Relaxed structures: Pm-3m TmAu(110) on P4mm PbTiO3(210)

6 cells of TmAu(110) on 3 of PbTiO3(210), with [1-12] along [1-20]; the film is strained by +2.0% and +1.3% in the plane and −1.5% along its normal. The learned potential PET-MAD placed the film on the substrate, for up to three pairs of terminations. DFT then relaxed up to 6 Å on each side of the interface, with the rest of the substrate held and the rest of the film rigid, and the same atoms of each slab alone.

The interface (30 Au, 99 O, 33 Pb, 33 Ti and 30 Tm atoms), relaxed in r2SCAN+rVV10:
225
Lattice="0 8.7102 0 -12.3988 0 0 0 0 44.8" pbc="T T F"
O -9.912 1.316 6.991
O -5.779 1.316 6.991
O -1.646 1.316 6.991
Pb -12.174 5.2 7.398
Pb -8.041 5.2 7.398
Pb -3.908 5.2 7.398
O -12.032 2.899 8.037
O -7.899 2.899 8.037
O -3.766 2.899 8.037
O -9.863 7.063 8.001
O -5.73 7.063 8.001
O -1.597 7.063 8.001
Pb -8.41 0.124 8.185
Pb -4.277 0.124 8.185
Pb -0.144 0.124 8.185
Ti -10.212 2.605 8.156
Ti -6.079 2.605 8.156
Ti -1.946 2.605 8.156
O -9.918 4.507 8.503
O -5.785 4.507 8.503
O -1.652 4.507 8.503
O -11.97 6.029 9.575
O -7.837 6.029 9.575
O -3.704 6.029 9.575
Ti -10.13 6.264 9.612
Ti -5.997 6.264 9.612
Ti -1.864 6.264 9.612
O -9.883 1.748 9.741
O -5.75 1.748 9.741
O -1.617 1.748 9.741
O -9.887 7.815 10.645
O -5.754 7.815 10.645
O -1.621 7.815 10.645
Pb -12.347 3.524 10.725
Pb -8.214 3.524 10.725
Pb -4.081 3.524 10.725
Ti -10.196 0.833 11.448
Ti -6.063 0.833 11.448
Ti -1.93 0.833 11.448
O -9.843 5.167 11.412
O -5.71 5.167 11.412
O -1.577 5.167 11.412
O -11.952 0.874 11.492
O -7.819 0.874 11.492
O -3.686 0.874 11.492
O -9.856 2.613 12.314
O -5.723 2.613 12.314
O -1.59 2.613 12.314
Pb -12.383 6.968 12.314
Pb -8.25 6.968 12.314
Pb -4.117 6.968 12.314
O -9.856 0 13.185
O -5.723 0 13.185
O -1.59 0 13.185
O -11.956 4.355 13.185
Ti -10.168 4.355 13.185
O -7.822 4.355 13.185
Ti -6.035 4.355 13.185
O -3.69 4.355 13.185
Ti -1.902 4.355 13.185
Pb -12.383 1.742 14.056
Pb -8.25 1.742 14.056
Pb -4.117 1.742 14.056
O -9.856 6.097 14.056
O -5.723 6.097 14.056
O -1.59 6.097 14.056
O -9.856 3.484 14.927
O -5.723 3.484 14.927
O -1.59 3.484 14.927
O -11.956 7.839 14.927
Ti -10.168 7.839 14.927
O -7.822 7.839 14.927
Ti -6.035 7.839 14.927
O -3.69 7.839 14.927
Ti -1.902 7.839 14.927
O -9.856 0.871 15.798
O -5.723 0.871 15.798
O -1.59 0.871 15.798
Pb -12.383 5.226 15.798
Pb -8.25 5.226 15.798
Pb -4.117 5.226 15.798
O -11.956 2.613 16.669
Ti -10.168 2.613 16.669
O -7.822 2.613 16.669
Ti -6.035 2.613 16.669
O -3.69 2.613 16.669
Ti -1.902 2.613 16.669
O -9.856 6.968 16.669
O -5.723 6.968 16.669
O -1.59 6.968 16.669
Pb -12.383 0 17.54
Pb -8.25 0 17.54
Pb -4.117 0 17.54
O -9.856 4.355 17.54
O -5.723 4.355 17.54
O -1.59 4.355 17.54
O -9.856 1.742 18.411
O -5.723 1.742 18.411
O -1.59 1.742 18.411
O -11.956 6.097 18.411
Ti -10.168 6.097 18.411
O -7.822 6.097 18.411
Ti -6.035 6.097 18.411
O -3.69 6.097 18.411
Ti -1.902 6.097 18.411
Pb -12.383 3.484 19.282
Pb -8.25 3.484 19.282
Pb -4.117 3.484 19.282
O -9.856 7.839 19.282
O -5.723 7.839 19.282
O -1.59 7.839 19.282
O -11.956 0.871 20.153
Ti -10.168 0.871 20.153
O -7.822 0.871 20.153
Ti -6.035 0.871 20.153
O -3.69 0.871 20.153
Ti -1.902 0.871 20.153
O -9.856 5.226 20.153
O -5.723 5.226 20.153
O -1.59 5.226 20.153
O -9.848 2.627 20.985
O -1.61 2.628 20.976
Pb -8.168 6.868 20.96
Pb -4.114 6.924 20.98
O -5.728 2.591 21.107
Pb -0.031 6.94 21.066
O -11.987 4.365 21.793
O -3.684 4.357 21.847
O -1.609 0.036 21.894
O -9.819 0.105 21.944
Ti -10.242 4.333 21.883
O -7.754 4.304 21.923
Ti -1.894 4.39 21.889
O -5.8 8.703 21.871
Ti -5.994 4.377 22.027
Pb -12.292 1.633 22.547
O -1.711 6.15 22.6
Pb -8.113 1.79 22.651
Pb -4.066 1.78 22.654
O -9.9 6.079 22.721
O -5.822 6.142 22.846
Ti -9.994 7.656 23.508
O -10.022 3.392 23.572
O -1.636 3.471 23.624
Ti -2.06 7.706 23.631
O -3.89 7.781 23.643
O -11.792 8.118 23.57
Ti -5.841 7.86 23.658
O -5.487 3.569 23.788
O -8.018 8.102 23.776
O -5.728 1.064 24.307
O -1.736 0.77 24.524
Pb -4.03 5.159 24.678
Ti -1.631 2.489 25.104
O -12.03 1.955 25.164
O -1.448 7.045 25.178
Ti -10.448 2.923 25.255
O -10.164 7.514 25.509
O -5.968 7.491 25.513
Ti -5.574 2.388 25.551
Pb -7.693 4.873 25.595
Tm -12.332 8.478 25.625
O -9.222 1.681 25.699
O -3.445 2.857 25.717
Tm -7.982 8.491 25.857
O -6.763 1.44 26.681
Tm -10.224 6.062 27.086
Pb -0.07 4.041 27.235
Tm -5.033 7.116 27.35
Tm -8.29 2.526 27.578
Tm -3.069 3.753 27.697
Au -3.611 0.849 27.843
Au -5.805 4.341 27.766
Au -2.042 6.65 27.759
Au -10.486 0.47 28.049
Au -7.76 6.687 28.122
Au -0.868 1.019 28.18
Tm -5.171 2.156 29.947
Tm -11.31 2.368 30.041
Tm -0.876 5.315 30.083
Tm -2.899 8.119 30.098
Tm -7.119 5.063 30.23
Au -10.21 5.218 30.232
Au -5.989 7.938 30.219
Tm -9.096 8.113 30.169
Au -2.049 2.521 30.317
Au -4.109 5.045 30.284
Au -8.257 2.254 30.411
Au -12.211 8.111 30.359
Au -10.203 0.855 32.581
Tm -7.103 0.855 32.581
Au -4.003 0.855 32.581
Tm -0.904 0.855 32.581
Au -12.269 3.759 32.581
Tm -9.17 3.759 32.581
Au -6.07 3.759 32.581
Tm -2.97 3.759 32.581
Tm -11.236 6.662 32.581
Au -8.136 6.662 32.581
Tm -5.037 6.662 32.581
Au -1.937 6.662 32.581
Tm -11.246 2.307 35.098
Tm -5.047 2.307 35.098
Tm -7.113 5.21 35.098
Tm -0.914 5.21 35.098
Tm -9.18 8.114 35.098
Tm -2.981 8.114 35.098
Au -8.148 2.31 35.254
Au -1.949 2.31 35.254
Au -10.215 5.214 35.254
Au -4.015 5.214 35.254
Au -12.281 8.117 35.254
Au -6.082 8.117 35.254
Au -10.218 0.86 37.442
Au -4.019 0.86 37.442
Au -12.285 3.764 37.442
Au -6.085 3.764 37.442
Au -8.152 6.667 37.442
Au -1.952 6.667 37.442
Tm -7.114 0.859 37.709
Tm -0.915 0.859 37.709
Tm -9.181 3.763 37.709
Tm -2.981 3.763 37.709
Tm -11.247 6.666 37.709
Tm -5.048 6.666 37.709

The strained slab of Pm-3m TmAu(110) alone (30 Au and 30 Tm atoms), relaxed in r2SCAN+rVV10:
60
Lattice="0 8.7102 0 -12.3988 0 0 0 0 24" pbc="T T F"
Tm -6.683 0.706 7.122
Tm -0.484 0.705 7.123
Tm -8.749 3.609 7.123
Tm -2.55 3.609 7.123
Tm -10.817 6.512 7.123
Tm -4.617 6.512 7.123
Au -9.784 0.705 7.315
Au -3.585 0.705 7.315
Au -11.851 3.608 7.315
Au -5.652 3.608 7.315
Au -7.716 6.512 7.315
Au -1.518 6.511 7.315
Au -7.718 2.156 9.53
Au -1.519 2.157 9.529
Au -9.785 5.061 9.528
Au -3.586 5.061 9.529
Au -11.852 7.964 9.529
Au -5.653 7.965 9.529
Tm -10.816 2.157 9.586
Tm -4.616 2.157 9.586
Tm -6.683 5.061 9.587
Tm -0.483 5.061 9.587
Tm -8.749 7.964 9.586
Tm -2.55 7.964 9.587
Au -9.778 0.704 11.987
Tm -6.678 0.704 11.987
Au -3.579 0.704 11.987
Tm -0.479 0.704 11.987
Au -11.845 3.608 11.987
Tm -8.745 3.608 11.987
Au -5.645 3.608 11.987
Tm -2.546 3.608 11.987
Tm -10.811 6.511 11.987
Au -7.712 6.511 11.987
Tm -4.612 6.511 11.987
Au -1.512 6.511 11.987
Tm -10.822 2.156 14.505
Tm -4.622 2.156 14.505
Tm -6.689 5.06 14.505
Tm -0.489 5.06 14.505
Tm -8.755 7.963 14.505
Tm -2.556 7.963 14.505
Au -7.724 2.159 14.661
Au -1.524 2.159 14.661
Au -9.79 5.063 14.661
Au -3.591 5.063 14.661
Au -11.857 7.966 14.661
Au -5.657 7.966 14.661
Au -9.794 0.709 16.849
Au -3.594 0.709 16.849
Au -11.86 3.613 16.849
Au -5.661 3.613 16.849
Au -7.727 6.516 16.849
Au -1.528 6.516 16.849
Tm -6.69 0.708 17.116
Tm -0.49 0.708 17.116
Tm -8.756 3.612 17.116
Tm -2.557 3.612 17.116
Tm -10.823 6.515 17.116
Tm -4.623 6.515 17.116

The interface (30 Au, 99 O, 33 Pb, 33 Ti and 30 Tm atoms), relaxed in r2SCAN+rVV10:
225
Lattice="0 8.7102 0 -12.3988 0 0 0 0 44.8" pbc="T T F"
O -11.85 2.516 6.662
O -7.717 2.516 6.662
O -3.584 2.516 6.662
Ti -10.141 2.722 7.12
Ti -6.008 2.722 7.12
Ti -1.875 2.722 7.12
O -10.011 7.176 7.055
O -5.878 7.176 7.055
O -1.745 7.176 7.055
Pb -12.296 8.415 7.707
Pb -8.164 8.415 7.707
Pb -4.031 8.415 7.707
O -9.956 4.346 7.793
O -5.823 4.346 7.793
O -1.69 4.346 7.793
O -9.893 1.66 8.54
O -5.76 1.66 8.54
O -1.627 1.66 8.54
Ti -10.187 6.16 8.499
Ti -6.054 6.16 8.499
Ti -1.921 6.16 8.499
O -12.001 6.185 8.698
O -7.868 6.185 8.698
O -3.735 6.185 8.698
O -9.836 7.834 9.593
O -5.703 7.834 9.593
O -1.57 7.834 9.593
Pb -12.363 3.622 9.651
Pb -8.23 3.622 9.651
Pb -4.097 3.622 9.651
Ti -10.168 0.823 10.396
Ti -6.035 0.823 10.396
Ti -1.902 0.823 10.396
O -11.933 0.871 10.356
O -7.8 0.871 10.356
O -3.667 0.871 10.356
O -9.842 5.187 10.415
O -5.709 5.187 10.415
O -1.576 5.187 10.415
O -9.831 2.607 11.232
O -5.698 2.607 11.232
O -1.565 2.607 11.232
Pb -8.265 6.95 11.223
Pb -4.132 6.95 11.223
Pb 0.001 6.95 11.223
O -9.856 0 12.134
O -5.723 0 12.134
O -1.59 0 12.134
O -11.956 4.355 12.134
Ti -10.168 4.355 12.134
O -7.822 4.355 12.134
Ti -6.035 4.355 12.134
O -3.69 4.355 12.134
Ti -1.902 4.355 12.134
Pb -12.383 1.742 13.005
Pb -8.25 1.742 13.005
Pb -4.117 1.742 13.005
O -9.856 6.097 13.005
O -5.723 6.097 13.005
O -1.59 6.097 13.005
O -9.856 3.484 13.876
O -5.723 3.484 13.876
O -1.59 3.484 13.876
O -11.956 7.839 13.876
Ti -10.168 7.839 13.876
O -7.822 7.839 13.876
Ti -6.035 7.839 13.876
O -3.69 7.839 13.876
Ti -1.902 7.839 13.876
O -9.856 0.871 14.747
O -5.723 0.871 14.747
O -1.59 0.871 14.747
Pb -12.383 5.226 14.747
Pb -8.25 5.226 14.747
Pb -4.117 5.226 14.747
O -11.956 2.613 15.618
Ti -10.168 2.613 15.618
O -7.822 2.613 15.618
Ti -6.035 2.613 15.618
O -3.69 2.613 15.618
Ti -1.902 2.613 15.618
O -9.856 6.968 15.618
O -5.723 6.968 15.618
O -1.59 6.968 15.618
Pb -12.383 0 16.489
Pb -8.25 0 16.489
Pb -4.117 0 16.489
O -9.856 4.355 16.489
O -5.723 4.355 16.489
O -1.59 4.355 16.489
O -9.856 1.742 17.36
O -5.723 1.742 17.36
O -1.59 1.742 17.36
O -11.956 6.097 17.36
Ti -10.168 6.097 17.36
O -7.822 6.097 17.36
Ti -6.035 6.097 17.36
O -3.69 6.097 17.36
Ti -1.902 6.097 17.36
Pb -12.383 3.484 18.231
Pb -8.25 3.484 18.231
Pb -4.117 3.484 18.231
O -9.856 7.839 18.231
O -5.723 7.839 18.231
O -1.59 7.839 18.231
O -11.956 0.871 19.102
Ti -10.168 0.871 19.102
O -7.822 0.871 19.102
Ti -6.035 0.871 19.102
O -3.69 0.871 19.102
Ti -1.902 0.871 19.102
O -9.856 5.226 19.102
O -5.723 5.226 19.102
O -1.59 5.226 19.102
O -9.836 2.606 20.017
O -5.724 2.61 20.003
O -1.586 2.621 19.996
Pb -8.258 6.973 20.007
Pb -4.122 6.96 20.003
Pb -0.025 6.961 19.977
O -9.801 0.022 20.799
O -5.727 0.005 20.848
O -1.635 0.047 20.828
Ti -10.147 4.412 20.821
O -7.845 4.36 20.802
Ti -6.088 4.359 20.818
O -3.68 4.341 20.939
O -11.926 4.355 20.854
Ti -1.902 4.365 20.9
Pb -8.215 1.605 21.546
Pb -12.358 1.631 21.573
Pb -4.081 1.569 21.646
O -9.852 6.106 21.669
O -5.685 6.065 21.707
O -1.594 6.122 21.666
O -12.021 7.91 22.444
O -5.906 3.52 22.647
O -7.82 7.721 22.555
O -3.73 7.793 22.563
O -9.86 3.568 22.69
O -1.603 3.55 22.698
Ti -6.051 7.742 22.711
Ti -10.234 7.867 22.673
Ti -1.942 7.905 22.69
Pb -12.302 5.488 23.325
O -5.804 0.807 23.448
O -9.833 0.892 23.376
O -1.712 0.967 23.405
Pb -4.165 5.229 23.412
Pb -8.418 5.535 23.695
Ti -6.154 2.438 24.112
Ti -9.972 2.536 24.143
O -10.109 6.907 24.184
O -1.606 6.942 24.225
Ti -1.335 2.54 24.308
O -5.918 6.695 24.32
O -11.898 2.434 24.549
O -7.924 2.59 24.706
O -4.676 3.085 24.953
O -1.093 4.386 25.247
O -9.95 3.78 25.628
O -1.964 2.057 26.042
Tm -1.799 6.134 26.126
Tm -6.243 6.76 26.391
Pb -8.834 8.525 26.414
Tm -11.855 3.699 26.474
Tm -8.416 2.907 26.849
Tm -4.006 2.746 26.858
Pb -3.823 8.311 27.041
Au -8.836 5.864 27.474
Tm -1.171 0.848 27.613
Au -6.319 0.956 27.598
Pb -11.591 6.835 27.726
Au -10.759 1.345 27.869
Au -3.848 5.541 27.928
Au -6.343 4.333 27.969
Au -1.669 3.722 28.317
Tm -6.063 2.426 30.077
Tm -12.094 2.637 30.136
Tm -8.058 5.385 30.112
Tm -4.001 8.283 30.105
Tm -10.069 8.36 30.102
Tm -1.827 5.643 30.176
Au -3.089 2.328 30.313
Au -9.082 2.489 30.294
Au -7.067 8.277 30.312
Au -5.045 5.372 30.444
Au -11.098 5.487 30.364
Au -0.792 8.444 30.351
Au -11.145 1.073 32.595
Tm -8.045 1.073 32.595
Au -4.945 1.073 32.595
Tm -1.845 1.073 32.595
Tm -10.111 3.976 32.595
Au -7.011 3.976 32.595
Tm -3.912 3.976 32.595
Au -0.812 3.976 32.595
Tm -12.178 6.88 32.595
Au -9.078 6.88 32.595
Tm -5.978 6.88 32.595
Au -2.879 6.88 32.595
Tm -12.188 2.525 35.113
Tm -5.989 2.525 35.113
Tm -8.055 5.428 35.113
Tm -1.856 5.428 35.113
Tm -10.122 8.332 35.113
Tm -3.922 8.332 35.113
Au -9.09 2.528 35.269
Au -2.891 2.528 35.269
Au -11.156 5.432 35.269
Au -4.957 5.432 35.269
Au -7.024 8.335 35.269
Au -0.824 8.335 35.269
Au -11.16 1.078 37.457
Au -4.96 1.078 37.457
Au -7.027 3.982 37.457
Au -0.828 3.982 37.457
Au -9.093 6.885 37.457
Au -2.894 6.885 37.457
Tm -8.056 1.077 37.724
Tm -1.857 1.077 37.724
Tm -10.123 3.981 37.724
Tm -3.923 3.981 37.724
Tm -12.189 6.884 37.724
Tm -5.989 6.884 37.724
